Relaxed surfaces of PdAuMo4 (P2/m)

Miller indices refer to the conventional cell with roughly a = 4.4 Å, b = 3.2 Å, c = 13.4 Å, beta = 94.7°. A slab's termination, or an adsorbate's site, needn't be the most stable one. Unless it was free, the lattice is the bulk crystal's, which may come from another functional.

A (001) slab (2 Au, 8 Mo and 2 Pd atoms), relaxed in RPBE:
12
Lattice="3.1826 0 0 0 4.5287 0 0 0 25.8197" pbc="T T F"
Au 1.591 0.137 7.274
Pd 0 2.404 7.413
Mo 1.591 1.859 9.631
Mo 0 4.134 9.595
Mo 0 1.884 11.795
Mo 1.591 4.144 11.789
Mo 1.591 1.897 14.03
Mo 0 4.157 14.025
Mo 0 1.907 16.225
Mo 1.591 4.182 16.189
Pd 0 3.637 18.407
Au 1.591 1.375 18.545

A (001) slab with H added as an adsorbate (8 Au, 1 H, 32 Mo and 8 Pd atoms), relaxed in RPBE with the first 24 atoms held:
49
Lattice="6.3652 4.5287 0 -6.3652 4.5287 0 0 0 25.8197" pbc="T T F"
Au -4.774 4.666 6.024
Au -1.591 4.666 6.024
Au 1.591 4.666 6.024
Au 4.774 4.666 6.024
Pd -3.183 2.404 6.163
Pd 0 2.404 6.163
Pd 3.183 2.404 6.163
Pd 0 6.933 6.163
Mo -3.183 4.134 8.345
Mo 0 4.134 8.345
Mo 3.183 4.134 8.345
Mo 0 8.663 8.345
Mo -1.591 1.859 8.381
Mo 1.591 1.859 8.381
Mo -1.591 6.387 8.381
Mo 1.591 6.387 8.381
Mo 0 1.884 10.545
Mo -4.774 4.144 10.539
Mo -1.591 4.144 10.539
Mo 1.591 4.144 10.539
Mo 4.774 4.144 10.539
Mo -3.183 6.413 10.545
Mo 0 6.413 10.545
Mo 3.183 6.413 10.545
Mo -1.593 1.896 12.78
Mo 1.586 1.9 12.787
Mo -3.178 4.159 12.776
Mo -0.001 4.159 12.775
Mo 3.181 4.16 12.774
Mo -1.593 6.425 12.779
Mo 1.594 6.428 12.787
Mo 0.004 8.689 12.774
Mo -4.763 4.174 14.941
Mo -1.587 4.181 14.94
Mo 1.589 4.174 14.942
Mo 4.777 4.185 14.942
Mo -0.001 1.91 14.973
Mo -3.185 6.441 14.973
Mo -0.005 6.444 14.973
Mo 3.177 6.441 14.973
Pd -3.13 3.635 17.219
Pd -0.05 3.636 17.221
Pd 3.161 3.628 17.158
Pd 0.018 8.158 17.158
Au -1.593 1.322 17.333
Au 1.6 1.366 17.276
Au -1.591 5.928 17.302
Au 1.579 5.895 17.275
H -1.592 3.02 18.123

A (001) slab with H added as an adsorbate (8 Au, 1 H, 32 Mo and 8 Pd atoms), relaxed in RPBE with the first 24 atoms held:
49
Lattice="6.3652 4.5287 0 -6.3652 4.5287 0 0 0 25.8197" pbc="T T F"
Au -4.774 4.666 6.024
Au -1.591 4.666 6.024
Au 1.591 4.666 6.024
Au 4.774 4.666 6.024
Pd -3.183 2.404 6.163
Pd 0 2.404 6.163
Pd 3.183 2.404 6.163
Pd 0 6.933 6.163
Mo -3.183 4.134 8.345
Mo 0 4.134 8.345
Mo 3.183 4.134 8.345
Mo 0 8.663 8.345
Mo -1.591 1.859 8.381
Mo 1.591 1.859 8.381
Mo -1.591 6.387 8.381
Mo 1.591 6.387 8.381
Mo 0 1.884 10.545
Mo -4.774 4.144 10.539
Mo -1.591 4.144 10.539
Mo 1.591 4.144 10.539
Mo 4.774 4.144 10.539
Mo -3.183 6.413 10.545
Mo 0 6.413 10.545
Mo 3.183 6.413 10.545
Mo -1.587 1.897 12.784
Mo 1.587 1.897 12.784
Mo -3.183 4.156 12.78
Mo 0 4.158 12.77
Mo 3.183 4.156 12.78
Mo -1.592 6.426 12.784
Mo 1.592 6.426 12.784
Mo 0 8.686 12.774
Mo -4.766 4.186 14.946
Mo -1.589 4.177 14.934
Mo 1.589 4.177 14.934
Mo 4.766 4.186 14.946
Mo 0 1.91 14.972
Mo -3.188 6.427 14.989
Mo 0 6.425 14.981
Mo 3.188 6.427 14.989
Pd -3.194 3.643 17.156
Pd 0 3.639 17.206
Pd 3.194 3.643 17.156
Pd 0 8.153 17.152
Au -1.6 1.374 17.344
Au 1.6 1.374 17.344
Au -1.604 5.903 17.295
Au 1.604 5.903 17.295
H 0 2.151 18.196

A (001) slab with H added as an adsorbate (8 Au, 1 H, 32 Mo and 8 Pd atoms), relaxed in RPBE with the first 24 atoms held:
49
Lattice="6.3652 4.5287 0 -6.3652 4.5287 0 0 0 25.8197" pbc="T T F"
Au -4.774 4.666 6.024
Au -1.591 4.666 6.024
Au 1.591 4.666 6.024
Au 4.774 4.666 6.024
Pd -3.183 2.404 6.163
Pd 0 2.404 6.163
Pd 3.183 2.404 6.163
Pd 0 6.933 6.163
Mo -3.183 4.134 8.345
Mo 0 4.134 8.345
Mo 3.183 4.134 8.345
Mo 0 8.663 8.345
Mo -1.591 1.859 8.381
Mo 1.591 1.859 8.381
Mo -1.591 6.387 8.381
Mo 1.591 6.387 8.381
Mo 0 1.884 10.545
Mo -4.774 4.144 10.539
Mo -1.591 4.144 10.539
Mo 1.591 4.144 10.539
Mo 4.774 4.144 10.539
Mo -3.183 6.413 10.545
Mo 0 6.413 10.545
Mo 3.183 6.413 10.545
Mo -1.589 1.902 12.782
Mo 1.591 1.901 12.778
Mo -3.184 4.162 12.774
Mo 0.001 4.165 12.777
Mo 3.182 4.165 12.777
Mo -1.594 6.431 12.782
Mo 1.591 6.428 12.783
Mo 0.001 8.691 12.774
Mo -4.774 4.224 14.937
Mo 1.591 4.171 14.938
Mo -0.01 1.918 14.973
Mo -1.583 4.18 14.953
Mo 4.765 4.18 14.953
Mo -3.172 6.446 14.973
Mo -0.02 6.458 14.986
Mo 3.203 6.458 14.986
Pd -3.19 3.639 17.154
Pd -0.019 3.633 17.157
Pd 3.201 3.633 17.157
Pd 0.008 8.168 17.154
Au -1.606 1.37 17.301
Au 1.591 1.394 17.344
Au -1.577 5.899 17.301
Au 1.591 5.896 17.274
H 1.591 1.757 18.935

A (001) slab with CO added as an adsorbate (8 Au, 1 C, 32 Mo, 1 O and 8 Pd atoms), relaxed in RPBE with the first 24 atoms held:
50
Lattice="6.3652 4.5287 0 -6.3652 4.5287 0 0 0 25.8197" pbc="T T F"
Au -4.774 4.666 6.024
Au -1.591 4.666 6.024
Au 1.591 4.666 6.024
Au 4.774 4.666 6.024
Pd -3.183 2.404 6.163
Pd 0 2.404 6.163
Pd 3.183 2.404 6.163
Pd 0 6.933 6.163
Mo -3.183 4.134 8.345
Mo 0 4.134 8.345
Mo 3.183 4.134 8.345
Mo 0 8.663 8.345
Mo -1.591 1.859 8.381
Mo 1.591 1.859 8.381
Mo -1.591 6.387 8.381
Mo 1.591 6.387 8.381
Mo 0 1.884 10.545
Mo -4.774 4.144 10.539
Mo -1.591 4.144 10.539
Mo 1.591 4.144 10.539
Mo 4.774 4.144 10.539
Mo -3.183 6.413 10.545
Mo 0 6.413 10.545
Mo 3.183 6.413 10.545
Mo -1.589 1.899 12.78
Mo 1.59 1.899 12.78
Mo -3.181 4.161 12.776
Mo 0 4.162 12.77
Mo 3.181 4.16 12.776
Mo -1.59 6.429 12.783
Mo 1.59 6.429 12.783
Mo 0 8.692 12.778
Mo -4.765 4.189 14.949
Mo -1.578 4.176 14.946
Mo 1.577 4.176 14.946
Mo 4.763 4.189 14.948
Mo 0.001 1.952 14.98
Mo -3.18 6.439 14.976
Mo 0 6.437 14.973
Mo 3.181 6.439 14.976
Pd -3.187 3.626 17.154
Pd 3.187 3.627 17.155
Pd 0 8.157 17.156
Au -1.594 1.361 17.277
Au 1.594 1.361 17.277
Au -1.601 5.894 17.279
Au 1.602 5.894 17.279
Pd 0 3.624 17.443
C -0.003 3.732 19.393
O -0.004 3.737 20.546

A (001) slab with CO added as an adsorbate (8 Au, 1 C, 32 Mo, 1 O and 8 Pd atoms), relaxed in RPBE with the first 24 atoms held:
50
Lattice="6.3652 4.5287 0 -6.3652 4.5287 0 0 0 25.8197" pbc="T T F"
Au -4.774 4.666 6.024
Au -1.591 4.666 6.024
Au 1.591 4.666 6.024
Au 4.774 4.666 6.024
Pd -3.183 2.404 6.163
Pd 0 2.404 6.163
Pd 3.183 2.404 6.163
Pd 0 6.933 6.163
Mo -3.183 4.134 8.345
Mo 0 4.134 8.345
Mo 3.183 4.134 8.345
Mo 0 8.663 8.345
Mo -1.591 1.859 8.381
Mo 1.591 1.859 8.381
Mo -1.591 6.387 8.381
Mo 1.591 6.387 8.381
Mo 0 1.884 10.545
Mo -4.774 4.144 10.539
Mo -1.591 4.144 10.539
Mo 1.591 4.144 10.539
Mo 4.774 4.144 10.539
Mo -3.183 6.413 10.545
Mo 0 6.413 10.545
Mo 3.183 6.413 10.545
Mo -1.593 1.897 12.785
Mo 1.592 1.9 12.776
Mo -3.187 4.16 12.768
Mo -0.002 4.16 12.781
Mo 3.185 4.16 12.781
Mo -1.589 6.426 12.785
Mo 1.592 6.421 12.779
Mo 0.004 8.688 12.768
Mo -4.774 4.185 14.911
Mo -0.007 1.907 14.964
Mo -1.625 4.164 14.975
Mo 1.591 4.168 14.962
Mo 4.808 4.164 14.975
Mo -3.175 6.436 14.964
Mo -0.006 6.458 14.961
Mo 3.189 6.458 14.961
Pd -0.071 3.642 17.167
Pd 3.254 3.642 17.167
Au -1.592 1.377 17.288
Au 1.592 1.478 17.272
Pd -3.325 3.653 17.316
Au 1.591 5.817 17.265
Au -1.591 5.905 17.287
Pd 0.141 8.182 17.317
C -4.78 3.583 18.871
O -4.776 3.581 20.042
